Relaxed structures: P213 CoSi(100) on I4/mmm Ca4P2O(001)

1 cell of CoSi(100) on 1 of Ca4P2O(001), with [001] along [010]; the film is strained by +2.5% and +2.5% in the plane and −1.4% along its normal. The learned potential PET-MAD placed the film on the substrate, for up to three pairs of terminations. DFT then relaxed up to 6 Å on each side of the interface, with the rest of the substrate held and the rest of the film rigid, and the same atoms of each slab alone.

The interface (12 Ca, 12 Co, 3 O, 6 P and 12 Si atoms), relaxed in r2SCAN+rVV10:
45
Lattice="4.4829 0 0 0 4.4829 0 0 0 48" pbc="T T F"
Ca 0.003 0.005 7.298
P 2.236 2.239 7.747
Ca 4.48 2.241 9.812
Ca 2.239 4.482 9.809
O 4.482 4.481 9.768
P 2.241 2.241 11.868
Ca 0 0 12.428
Ca 2.241 2.241 14.731
P 0 0 15.29
Ca 2.241 0 17.331
Ca 0 2.241 17.331
O 2.241 2.241 17.331
P 0 0 19.372
Ca 2.241 2.241 19.932
Ca 0 0 22.235
P 2.241 2.241 22.794
O 0.007 0.009 24.737
Ca 2.25 0.017 24.792
Ca 4.474 2.251 24.8
P 2.202 2.257 26.858
Ca 0.129 4.466 27.309
Co 1.789 2.788 29.193
Si 2.536 0.555 29.367
Si 4.007 2.683 29.946
Co 0.345 0.488 30.146
Si 1.705 1.863 31.399
Co 2.6 4.01 31.385
Si 0.291 4.058 32.23
Co 3.881 1.777 32.26
Co 1.653 2.714 33.523
Si 2.541 0.425 33.57
Co 0.368 0.474 34.42
Si 3.954 2.662 34.374
Si 1.704 1.825 35.715
Co 2.603 4.002 35.667
Si 0.288 4.061 36.52
Co 3.874 1.764 36.561
Co 1.627 2.713 37.792
Si 2.53 0.429 37.871
Co 0.368 0.457 38.659
Si 3.94 2.662 38.663
Co 2.557 4.009 39.927
Si 1.695 1.812 40.151
Co 3.937 1.759 40.698
Si 0.257 3.973 40.76

The slab of I4/mmm Ca4P2O(001) alone (12 Ca, 3 O and 6 P atoms), relaxed in r2SCAN+rVV10:
21
Lattice="4.4829 0 0 0 4.4829 0 0 0 33.6" pbc="T T F"
Ca 0.003 0.005 6.764
P 2.236 2.239 7.213
O 4.482 4.481 9.233
Ca 4.48 2.241 9.277
Ca 2.239 4.482 9.274
P 2.241 2.241 11.334
Ca 0 0 11.893
Ca 2.241 2.241 14.197
P 0 0 14.756
Ca 2.241 0 16.797
Ca 0 2.241 16.797
O 2.241 2.241 16.797
P 0 0 18.838
Ca 2.241 2.241 19.397
Ca 0 0 21.701
P 2.241 2.241 22.26
Ca 4.478 2.238 24.33
Ca 2.241 4.48 24.327
O 0 4.48 24.379
P 2.236 2.239 26.39
Ca 0.011 4.48 26.836

The strained slab of P213 CoSi(100) alone (12 Co and 12 Si atoms), relaxed in r2SCAN+rVV10:
24
Lattice="4.4829 0 0 0 4.4829 0 0 0 25.6" pbc="T T F"
Si 2.528 0.56 7.107
Co 1.712 2.773 7.143
Si 3.964 2.706 7.68
Co 0.333 0.507 7.88
Si 1.719 1.849 9.187
Co 2.625 4.058 9.163
Co 3.899 1.794 10.018
Si 0.314 4.079 9.965
Si 2.559 0.447 11.333
Co 1.664 2.739 11.284
Si 3.968 2.686 12.131
Co 0.383 0.498 12.178
Co 2.617 4.026 13.424
Si 1.718 1.849 13.472
Co 3.889 1.788 14.319
Si 0.303 4.085 14.277
Co 1.642 2.737 15.549
Si 2.545 0.453 15.628
Co 0.383 0.481 16.416
Si 3.955 2.686 16.42
Co 2.572 4.033 17.685
Si 1.71 1.836 17.909
Co 3.951 1.783 18.455
Si 0.271 3.997 18.517
